Relaxed crystal structures

YZn3P3 (R3m), relaxed in r2SCAN+rVV10:
{"group": "R3m", "cell": {"a": 3.957, "c": 29.495}, "sites": [["Y", "3a", 0, 0, 0], ["Zn", "3a", 0, 0, 0.4199], ["Zn", "3a", 0, 0, 0.8278], ["Zn", "3a", 0, 0, 0.5813], ["P", "3a", 0, 0, 0.7242], ["P", "3a", 0, 0, 0.5013], ["P", "3a", 0, 0, 0.2772]]}

LaZn3P3 (R3m), relaxed in r2SCAN+rVV10:
{"group": "R3m", "cell": {"a": 4.032, "c": 30.078}, "sites": [["La", "3a", 0, 0, 0], ["Zn", "3a", 0, 0, 0.4215], ["Zn", "3a", 0, 0, 0.8289], ["Zn", "3a", 0, 0, 0.5797], ["P", "3a", 0, 0, 0.7278], ["P", "3a", 0, 0, 0.5012], ["P", "3a", 0, 0, 0.2737]]}

BaZn2P2 (P-3m1), relaxed in r2SCAN+rVV10:
{"group": "P-3m1", "cell": {"a": 4.119, "c": 7.415}, "sites": [["Ba", "1a", 0, 0, 0], ["Zn", "2d", "1/3", "2/3", 0.6243], ["P", "2d", "1/3", "2/3", 0.2876]]}

ScZn3P3 (R3m), relaxed in r2SCAN+rVV10:
{"group": "R3m", "cell": {"a": 3.889, "c": 28.846}, "sites": [["Sc", "3a", 0, 0, 0], ["Zn", "3a", 0, 0, 0.4185], ["Zn", "3a", 0, 0, 0.8246], ["Zn", "3a", 0, 0, 0.583], ["P", "3a", 0, 0, 0.7206], ["P", "3a", 0, 0, 0.5016], ["P", "3a", 0, 0, 0.2813]]}

BaZn5P4 (R3m), relaxed in r2SCAN+rVV10:
{"group": "R3m", "cell": {"a": 4.035, "c": 42.268}, "sites": [["Ba", "3a", 0, 0, 0], ["Zn", "3a", 0, 0, 0.736], ["Zn", "3a", 0, 0, 0.4434], ["Zn", "3a", 0, 0, 0.1561], ["Zn", "3a", 0, 0, 0.552], ["Zn", "3a", 0, 0, 0.2687], ["P", "3a", 0, 0, 0.3868], ["P", "3a", 0, 0, 0.7973], ["P", "3a", 0, 0, 0.2098], ["P", "3a", 0, 0, 0.6176]]}

ZnSiP2 (P-4m2), relaxed in r2SCAN+rVV10:
{"group": "P-4m2", "cell": {"a": 3.711, "c": 5.439}, "sites": [["Zn", "1a", 0, 0, 0], ["Si", "1c", 0.5, 0.5, 0.5], ["P", "2g", 0, 0.5, 0.2574]]}
